Relaxed surfaces of SnRhCuS4 (P4122)

Miller indices refer to the conventional cell with roughly a = 7.2 Å, c = 10.1 Å. A slab's termination, or an adsorbate's site, needn't be the most stable one. Unless it was free, the lattice is the bulk crystal's, which may come from another functional.

A (101) slab (16 Cu, 16 Rh, 64 S and 16 Sn atoms), relaxed in r2SCAN:
112
Lattice="12.4294 0 0 0 14.3502 0 0 0 26.0577" pbc="T T F"
Sn 4.118 9.103 7.008
Rh 10.354 12.468 7.385
S 9.372 7.072 8.413
S 9.367 14.202 8.447
S 2.947 0.203 8.632
S 9.585 3.514 8.611
S 12.412 5.146 8.645
Cu 8.298 8.958 8.553
S 12.253 12.431 8.609
Cu 2.086 12.574 8.646
S 6.034 1.887 8.67
S 6.053 5.266 8.706
Cu 2.149 5.414 8.737
S 3.068 7.397 8.686
S 6.104 9.119 8.722
S 9.529 10.83 8.665
S 6.095 12.414 8.744
S 0.099 1.907 8.801
Cu 8.197 1.858 8.799
S 0.112 9.103 8.802
S 3.138 10.665 8.836
S 3.135 3.478 8.866
Sn 8.314 5.276 9.897
Sn 11.438 7.118 9.893
Sn 5.051 0.021 10
Sn 11.442 0.058 10.091
Rh 2.074 1.85 10.111
Rh 5.09 3.597 10.123
Rh 11.444 3.573 10.084
Rh 2.071 9.005 10.147
Rh 11.429 10.758 10.095
Sn 5.221 7.167 10.175
Rh 5.137 10.778 10.176
Sn 8.208 12.556 10.165
S 4.06 1.903 11.432
S 0.989 3.513 11.444
S 10.442 5.296 11.41
S 10.405 9.051 11.407
S 0.984 10.677 11.417
S 1.152 0.092 11.513
S 10.402 1.919 11.481
S 7.071 3.68 11.522
S 1.122 7.288 11.486
S 4.078 9.073 11.452
S 10.447 12.465 11.473
S 4.313 5.272 11.608
S 7.289 7.03 11.636
S 7.03 10.831 11.609
S 4.299 12.452 11.609
S 7.136 14.264 11.68
Cu 8.219 1.866 12.307
Cu 2.108 5.346 12.254
Cu 8.259 9.023 12.334
Cu 2.122 12.478 12.32
Sn 0.04 1.798 13.047
Rh 6.255 5.353 13.005
Sn 12.392 8.973 13.011
Rh 6.178 12.528 13.053
Cu 4.174 1.848 13.724
Cu 10.311 5.303 13.738
Cu 4.214 9.041 13.751
Cu 10.325 12.521 13.804
S 5.403 3.656 14.448
S 8.133 5.277 14.449
S 5.296 7.089 14.378
S 5.144 14.205 14.422
S 11.281 7.267 14.545
S 5.362 10.855 14.535
S 8.12 12.447 14.45
S 11.311 0.113 14.571
S 8.355 1.898 14.606
S 11.449 3.502 14.641
S 1.986 5.29 14.585
S 2.031 9.094 14.577
S 8.373 9.078 14.626
S 11.444 10.688 14.614
S 1.991 12.471 14.648
S 2.028 1.876 14.65
Rh 10.362 1.83 15.91
Rh 7.296 3.603 15.881
Sn 4.225 5.38 15.893
Rh 10.359 9.026 15.947
Rh 7.343 10.772 15.935
Sn 7.211 14.342 15.882
Rh 1.004 3.583 15.963
Sn 0.991 7.233 15.967
Rh 0.989 10.748 15.974
Sn 7.382 7.196 16.058
Sn 4.119 12.451 16.161
Sn 0.995 14.294 16.164
S 9.294 3.49 17.222
S 9.298 10.653 17.191
S 6.328 1.944 17.336
S 12.321 1.927 17.255
S 6.338 5.239 17.314
Cu 4.236 9.033 17.259
S 12.334 9.082 17.256
Cu 10.284 12.589 17.321
S 9.364 0.221 17.371
S 2.904 3.655 17.393
S 0.18 5.256 17.449
Cu 10.346 5.399 17.411
S 9.486 7.378 17.426
S 6.399 9.062 17.388
S 2.848 10.689 17.447
S 0.021 12.321 17.412
S 6.38 12.441 17.351
Cu 4.135 1.783 17.505
S 3.066 7.027 17.611
S 3.06 14.247 17.644
Rh 2.079 5.293 18.672
Sn 8.315 1.928 19.05

A (101) slab (8 Cu, 8 Rh, 32 S and 8 Sn atoms), relaxed in r2SCAN with the first 22 atoms held:
56
Lattice="7.1751 0 0 0 12.4294 0 0 0 25.3736" pbc="T T F"
S 3.656 0.985 11.377
S 5.259 4.061 11.421
S 5.267 10.402 11.441
S 7.049 1.133 11.492
S 1.908 10.461 11.482
S 1.916 4.307 11.595
S 3.519 7.058 11.577
S 0.126 7.216 11.678
Cu 1.853 2.107 12.248
Cu 5.322 8.254 12.345
Sn 5.325 0.002 13.029
Rh 1.839 6.216 13.029
Cu 5.322 4.179 13.713
Cu 1.853 10.326 13.809
S 0.126 5.217 14.38
S 3.519 5.375 14.481
S 1.916 8.125 14.463
S 1.908 1.971 14.575
S 5.267 2.03 14.617
S 5.259 8.372 14.637
S 7.049 11.3 14.566
S 3.656 11.448 14.68
Sn 5.265 4.074 7.005
Rh 1.922 10.405 7.323
Cu 5.41 8.283 8.427
S 0.159 9.423 8.405
Cu 1.781 2.048 8.48
S 3.591 9.536 8.596
S 1.944 12.25 8.594
S 6.984 3.024 8.655
S 1.9 6.102 8.729
S 5.275 6.089 8.677
S 5.271 0.093 8.78
S 3.662 3.143 8.806
Rh 5.334 2.058 10.109
Rh 3.569 5.155 10.142
Sn 1.849 8.262 10.107
Rh 3.605 11.434 10.065
Sn 7.148 11.444 10.081
Sn 0.012 5.153 10.164
Rh 3.568 7.35 15.941
Rh 3.616 1.021 15.983
Sn 7.132 7.267 16.013
Rh 5.32 10.344 15.956
Sn 0.061 0.984 16.115
Sn 1.868 4.146 16.055
Cu 5.476 4.166 17.165
S 3.654 9.306 17.189
Cu 1.69 10.288 17.194
S 5.189 6.309 17.32
S 1.912 6.351 17.339
S 5.273 12.34 17.268
S 2.026 0.017 17.399
S 3.642 2.936 17.364
S 6.923 9.377 17.429
S 0.135 3.055 17.568

A (001) slab (16 Cu, 16 Rh, 64 S and 16 Sn atoms), relaxed in r2SCAN with the first 58 atoms held:
112
Lattice="7.1751 0 0 0 14.3502 0 0 0 34.6385" pbc="T T F"
Cu 1.853 1.853 12.245
Cu 1.853 9.028 12.245
S 5.259 3.656 13.363
S 5.259 10.831 13.363
Sn 0 5.325 13.513
Rh 3.588 5.336 13.513
S 1.908 7.049 13.477
S 5.267 7.049 13.549
Sn 0 12.5 13.513
Rh 3.588 12.511 13.513
S 1.908 14.224 13.477
S 5.267 14.224 13.549
S 1.916 3.656 13.664
S 1.916 10.831 13.664
Cu 5.322 1.853 14.782
Cu 5.322 9.028 14.782
S 3.519 5.259 15.9
S 3.519 12.434 15.9
S 0.126 1.908 16.014
S 0.126 9.083 16.014
Sn 1.85 0 16.051
Rh 1.839 3.588 16.051
S 0.126 5.267 16.087
Sn 1.85 7.175 16.051
Rh 1.839 10.763 16.051
S 0.126 12.442 16.087
S 3.519 1.916 16.201
S 3.519 9.091 16.201
Cu 5.322 5.322 17.319
Cu 5.322 12.497 17.319
S 1.916 3.519 18.437
S 1.916 10.694 18.437
S 1.908 0.126 18.624
S 5.267 0.126 18.552
Rh 3.588 1.839 18.588
Sn 0 1.85 18.588
S 1.908 7.301 18.624
S 5.267 7.301 18.552
Sn 0 9.025 18.588
Rh 3.588 9.014 18.588
S 5.259 3.519 18.739
S 5.259 10.694 18.739
Cu 1.853 5.322 19.857
Cu 1.853 12.497 19.857
S 3.656 1.916 20.974
S 3.656 9.091 20.974
Sn 5.325 0 21.125
Rh 5.336 3.588 21.125
S 7.049 5.267 21.089
Sn 5.325 7.175 21.125
Rh 5.336 10.763 21.125
S 7.049 12.442 21.089
S 7.049 1.908 21.161
S 7.049 9.083 21.161
S 3.656 5.259 21.276
S 3.656 12.434 21.276
Cu 1.853 1.853 22.394
Cu 1.853 9.028 22.394
Cu 4.962 12.588 8.118
S 1.956 3.582 8.234
S 1.895 10.651 8.219
S 1.869 0.191 8.316
S 1.926 7.271 8.346
S 5.224 0.307 8.374
S 5.259 7.394 8.406
Rh 3.532 1.89 8.565
Sn 0.166 1.96 8.622
S 5.274 3.482 8.595
Sn 0.157 8.941 8.627
Rh 3.528 8.982 8.573
S 5.243 10.565 8.588
Cu 1.833 12.555 9.582
Cu 1.835 5.381 9.666
S 3.655 1.914 10.823
S 3.653 9.065 10.838
S 7.053 5.236 10.948
Sn 5.327 7.106 10.932
S 7.042 12.412 10.929
Rh 5.328 3.557 10.992
Rh 5.318 10.726 10.994
Sn 5.33 14.309 10.96
S 7.049 1.888 11.103
S 3.634 5.236 11.116
S 7.044 9.051 11.104
S 3.629 12.416 11.097
S 5.239 3.63 23.538
S 1.887 7.05 23.548
S 5.236 10.806 23.527
S 1.875 14.217 23.52
Rh 3.552 5.322 23.648
Rh 3.554 12.501 23.641
Sn 7.133 5.321 23.668
S 5.241 7.04 23.704
Sn 7.104 12.507 23.719
S 5.231 14.23 23.695
S 1.901 3.64 23.81
S 1.902 10.843 23.809
Cu 5.382 1.839 25.033
Cu 5.38 8.998 24.994
Sn 1.869 0.061 26.009
S 3.382 5.269 26.049
Sn 1.858 7.44 26.014
S 3.491 12.435 26.043
Rh 1.843 3.486 26.078
Rh 1.855 10.753 26.066
S 0.221 12.42 26.236
S 0.166 1.863 26.296
S 0.306 5.249 26.262
S 0.117 9.112 26.317
S 3.51 1.898 26.399
S 3.552 9.135 26.423
Cu 5.408 5.12 26.551

A (100) slab (8 Cu, 8 Rh, 32 S and 8 Sn atoms), relaxed in r2SCAN:
56
Lattice="7.1751 0 0 0 10.1492 0 0 0 28.6902" pbc="T T F"
Sn 5.222 5.074 7.022
S 5.244 7.644 7.178
S 1.984 7.331 7.294
Sn 0.024 7.68 8.794
Rh 3.537 7.713 8.913
S 0.202 0.03 9.011
S 6.965 5.07 9.024
S 3.647 5.239 9.101
S 3.572 9.952 9.157
Cu 1.756 4.172 9.54
Cu 5.439 0.824 9.639
S 5.279 7.46 10.626
S 1.878 7.782 10.624
Rh 5.322 5.113 10.748
Rh 1.867 10.136 10.724
S 1.929 2.398 10.867
S 5.248 2.694 10.869
S 3.663 4.944 12.449
S 7.059 5.125 12.422
Cu 1.863 6.371 12.432
Cu 5.326 8.86 12.422
S 0.117 10.114 12.409
S 3.527 0.157 12.462
Sn 0 2.544 12.522
Rh 3.587 2.551 12.549
S 1.899 2.578 14.247
Sn 1.824 0.008 14.34
S 5.277 2.516 14.255
Sn 5.351 5.082 14.35
S 1.898 7.591 14.435
S 5.276 7.652 14.443
Rh 3.588 7.626 16.141
S 3.648 5.232 16.229
Sn 0 7.619 16.168
S 3.512 10.018 16.241
S 0.117 0.05 16.268
Cu 5.312 1.296 16.258
Cu 1.849 3.785 16.269
S 7.058 5.04 16.281
S 5.246 7.472 17.823
S 1.927 7.769 17.821
Rh 1.853 0.039 17.942
Rh 5.308 5.062 17.966
S 1.896 2.385 18.064
S 5.297 2.707 18.066
Cu 1.736 5.899 19.051
Cu 5.419 9.247 19.15
S 3.603 4.877 19.533
S 3.528 0.165 19.589
S 6.973 5.105 19.679
S 0.211 10.145 19.666
Rh 3.639 2.638 19.777
Sn 7.151 2.605 19.897
S 5.191 2.256 21.396
S 1.931 2.569 21.512
Sn 1.953 -0.001 21.668

A (211) slab (16 Cu, 16 Rh, 64 S and 16 Sn atoms), relaxed in r2SCAN with the first 54 atoms held:
112
Lattice="12.4294 0 0 -4.1454 13.74 0 0 0 27.8983" pbc="T T F"
S 8.388 9.066 11.55
S 7.286 12.522 11.523
S 2.234 8.965 11.602
S 4.187 2.35 11.722
S 10.275 2.371 11.719
S 9.375 5.425 11.729
S 3.301 5.667 11.742
S 0.939 12.494 11.835
Cu 0.034 8.441 11.997
Cu 2.038 1.55 12.148
Rh 5.206 4.403 12.435
Rh 4.143 7.782 12.416
Sn -3.076 11.28 12.431
Sn 6.216 0.966 12.503
Rh -1.062 4.339 12.474
Sn 3.074 11.202 12.479
Cu 8.252 7.11 12.812
Cu 10.393 0.384 12.862
S 7.199 3.245 13.063
S 6.052 6.519 13.099
S -0.102 6.428 13.165
S 5.142 9.829 13.172
S 0.843 3.147 13.285
S -0.941 10.119 13.289
S -1.989 13.369 13.399
S 4.099 13.381 13.381
Sn 2.072 5.279 13.936
Rh -0.001 12.202 14.023
S 4.246 4.069 14.609
S 3.144 7.525 14.582
S 10.521 3.969 14.661
S 5.233 0.428 14.788
S 11.588 0.671 14.801
S 1.988 11.115 14.779
S 8.329 11.094 14.782
S 9.227 7.498 14.894
Cu 8.321 3.444 15.056
Cu 6.18 10.294 15.207
Rh 0.001 2.786 15.475
Sn -1.068 6.205 15.538
Sn 5.212 6.284 15.49
Rh -3.082 13.146 15.495
Rh 3.08 13.083 15.534
Sn -2.072 9.709 15.562
Cu 4.11 2.113 15.871
Cu 2.105 9.127 15.922
S -1.089 11.989 16.123
S 8.185 1.431 16.225
S 1.91 1.523 16.159
S 1 4.833 16.231
S 7.346 5.123 16.349
S 4.985 11.89 16.344
S -0.043 8.385 16.441
S 6.298 8.372 16.458
S -0.661 6.309 7.292
S -1.814 9.758 7.449
Rh -0.198 8.374 7.949
S 10.663 0.199 8.53
S 8.392 7.409 8.531
S 1.971 7.412 8.637
S 1.102 10.345 8.608
S 7.536 10.75 8.716
S 9.275 3.652 8.78
Sn 5.091 2.549 9.266
Sn 10.242 5.921 9.276
Rh 9.394 9.432 9.396
Sn 11.415 2.341 9.536
Rh 2.933 9.292 9.476
Rh 8.31 12.839 9.518
Cu 4.596 13.548 9.55
Cu 6.636 6.7 9.635
S 1.113 1.131 10.008
S -1.127 8.197 10.022
Cu 1.753 5.841 10.135
S 4.027 11.429 10.094
S -2.197 11.54 10.105
Cu 0.031 11.527 10.079
S 7.288 1.38 10.215
S 4.99 8.115 10.212
S 6.301 4.606 10.324
S -0.107 4.662 10.335
Sn 6.207 10.241 10.791
Rh 8.299 3.443 10.963
Sn 10.368 0.26 17.057
Rh 8.269 7.196 17.086
S 11.454 2.5 17.689
S 3.353 9.418 17.743
S 8.456 12.918 17.703
S 10.251 6.115 17.837
S 9.384 9.139 17.834
S 2.236 12.663 17.775
S 4.2 6.132 17.931
Cu 0.26 11.641 17.874
Cu 1.988 5.878 17.956
S 5.046 2.495 18.083
Cu 8.038 10.836 18.254
Cu 9.939 3.965 18.437
Sn 7.229 1.274 18.488
Sn 6.286 4.665 18.534
Rh -1.02 8.103 18.519
Rh 4.203 11.471 18.539
Sn 1.236 1.407 18.643
Rh 5.232 8.222 18.558
S 7.149 6.992 19.208
S 6.162 10.3 19.157
S 5.036 13.537 19.32
S -0.223 10.119 19.405
S 0.729 6.869 19.485
S 8.151 3.346 19.61
Sn 1.942 8.991 19.728
S 4.231 8.536 20.75
S 3.58 10.653 20.749

A (110) slab (12 Cu, 12 Rh, 48 S and 12 Sn atoms), relaxed in r2SCAN:
84
Lattice="10.1492 0 0 0 10.1471 0 0 0 29.3937" pbc="T T F"
Cu 3.806 0 7.964
S 5.044 3.778 8.088
S 2.568 6.369 8.088
S 0.006 3.603 8.338
S 7.606 6.544 8.338
S 7.78 1.103 8.39
S 9.981 9.044 8.39
Rh 10.094 1.224 8.526
S 2.296 1.349 8.459
Sn 2.555 3.92 8.514
Sn 5.056 6.228 8.514
S 5.316 8.798 8.459
Rh 7.667 8.923 8.526
Cu 6.363 2.411 9.579
Cu 1.249 7.736 9.579
S 4.919 1.13 10.839
S 0.153 1.234 10.779
S 7.459 8.914 10.779
S 2.693 9.017 10.839
Rh 2.519 1.248 10.872
Sn 10.103 3.781 10.883
Sn 7.659 6.366 10.883
Rh 5.093 8.899 10.872
S 2.555 3.654 10.98
S 7.548 3.806 11.048
S 0.064 6.341 11.048
S 5.057 6.493 10.98
Cu 8.881 0 12.097
Cu 3.806 5.074 12.3
S 2.496 1.254 13.262
S 5.116 8.893 13.262
Sn 5.078 1.313 13.378
S 7.652 1.438 13.441
S 9.994 3.939 13.447
S 7.768 6.208 13.447
S 10.109 8.709 13.441
Sn 2.534 8.834 13.378
Rh 7.61 3.839 13.452
Rh 0.002 6.308 13.452
S 5.227 3.84 13.579
S 2.385 6.307 13.579
Cu 1.269 2.637 14.697
Cu 6.343 7.51 14.697
S 7.459 3.84 15.815
S 0.153 6.307 15.815
Rh 5.076 3.839 15.942
S 2.693 3.939 15.947
S 4.919 6.208 15.947
Rh 2.535 6.308 15.942
Sn 7.608 1.313 16.016
S 5.034 1.438 15.953
S 2.578 8.709 15.953
Sn 0.004 8.834 16.016
S 0.041 1.254 16.132
S 7.571 8.893 16.132
Cu 8.881 5.074 17.093
Cu 3.806 0 17.296
S 5.139 3.806 18.346
S 2.473 6.341 18.346
S 10.131 3.654 18.414
S 7.63 6.493 18.414
Rh 0.019 1.248 18.522
Sn 2.584 3.781 18.51
Sn 5.028 6.366 18.51
Rh 7.593 8.899 18.522
S 7.767 1.13 18.555
S 2.385 1.234 18.615
S 5.227 8.914 18.615
S 9.994 9.017 18.555
Cu 6.324 2.411 19.815
Cu 1.288 7.736 19.815
Rh 2.593 1.224 20.868
S 0.242 1.349 20.935
Sn 10.131 3.92 20.879
Sn 7.63 6.228 20.879
S 7.37 8.798 20.935
Rh 5.019 8.923 20.868
S 4.907 1.103 21.004
S 2.705 9.044 21.004
S 2.532 3.603 21.056
S 5.08 6.544 21.056
S 7.643 3.778 21.306
S 10.118 6.369 21.306
Cu 8.881 0 21.43

A (210) slab (16 Cu, 16 Rh, 64 S and 16 Sn atoms), relaxed in r2SCAN:
112
Lattice="10.1492 0 0 0 16.044 0 0 0 28.6565" pbc="T T F"
S 7.857 11.458 7.235
S 5.353 13.591 7.961
S 10.017 13.804 8.101
Rh 7.701 13.54 8.158
Sn 0.041 7.852 8.608
Cu 4.407 15.382 8.607
S 2.384 0.09 8.818
S 7.608 7.866 8.824
S 7.805 15.825 8.77
Rh 10.1 15.949 8.911
S 5.006 2.516 9.244
Cu 0.896 12.244 9.272
Sn 7.45 10.307 9.374
S 4.978 10.627 9.425
S 10.115 2.24 9.464
S 0.001 10.281 9.635
Sn 2.516 2.455 9.709
S 2.5 4.93 10.04
Cu 6.319 0.765 10.186
S 7.432 12.798 10.259
Rh 5.099 12.854 10.258
S 2.68 13.04 10.326
Sn 4.991 4.723 10.431
S 7.532 4.984 10.362
Cu 4.212 9.13 10.828
S 4.928 15.148 11.026
Rh 7.586 7.203 11.142
S 10.014 7.303 11.142
S 0.148 15.258 11.052
Rh 2.509 15.268 11.114
S 5.229 7.197 11.247
S 7.76 9.476 11.842
Cu 8.851 13.638 11.848
Sn 10.075 1.611 11.925
Cu 1.32 5.663 11.923
Rh 10.123 9.57 11.907
S 2.528 1.461 11.981
S 7.521 1.572 12.067
S 2.389 9.552 12.055
S 5.103 12.081 12.552
Sn 7.595 4.057 12.743
S 10.091 11.849 12.655
Sn 2.529 12.012 12.664
S 4.999 4.141 12.845
S 0.018 3.973 12.876
S 7.429 6.491 13.393
S 2.485 14.492 13.377
Rh 5.049 6.452 13.515
S 2.668 6.556 13.549
Cu 6.348 10.309 13.451
Sn 5.067 14.471 13.517
S 7.638 14.592 13.587
Cu 3.793 2.361 13.684
S 0.136 8.845 14.165
S 4.903 8.697 14.259
Rh 2.512 8.807 14.296
Rh 7.587 0.819 14.36
S 9.977 0.929 14.397
S 5.211 0.782 14.492
Cu 8.868 7.266 14.973
S 7.743 3.07 15.107
Rh 10.124 3.174 15.141
S 2.564 11.078 15.07
Sn 10.141 11.2 15.14
Cu 1.273 15.362 15.205
S 2.355 3.135 15.264
S 7.56 11.179 15.279
S 10.074 5.485 15.811
S 5.093 5.654 15.78
Sn 2.52 5.569 15.913
Sn 7.604 13.659 15.992
S 5.017 13.822 16.002
S 0.029 13.589 16.104
S 7.464 0.075 16.602
S 2.446 8.054 16.589
Rh 5.048 0.057 16.75
Cu 6.395 3.964 16.733
Sn 5 8.016 16.731
S 7.603 8.165 16.675
S 2.686 0.151 16.815
Cu 3.776 12.032 16.809
S 0.154 2.43 17.41
S 4.939 2.324 17.514
Rh 2.511 2.424 17.514
Rh 7.584 10.403 17.543
S 5.223 10.413 17.604
S 10.003 10.522 17.631
Cu 9.287 0.496 17.828
Sn 10.065 4.904 18.225
S 2.458 4.642 18.295
S 7.754 12.631 18.33
Rh 0.024 12.816 18.399
S 2.357 12.872 18.398
Cu 1.244 8.861 18.47
S 7.574 4.696 18.617
Sn 7.591 7.172 18.947
S 5.076 15.39 19.021
S 5.04 7.386 19.192
S 10.053 15.043 19.231
Sn 2.376 15.363 19.283
S 10.081 7.11 19.413
Cu 5.97 13.426 19.384
Rh 5.025 9.721 19.745
S 2.533 1.761 19.832
S 7.459 9.536 19.839
S 2.73 9.845 19.887
Sn 5.116 1.774 20.049
Cu 9.481 10.288 20.049
Rh 2.626 12.13 20.498
S 4.942 11.867 20.555
S 0.278 12.079 20.695
S 2.782 14.212 21.421
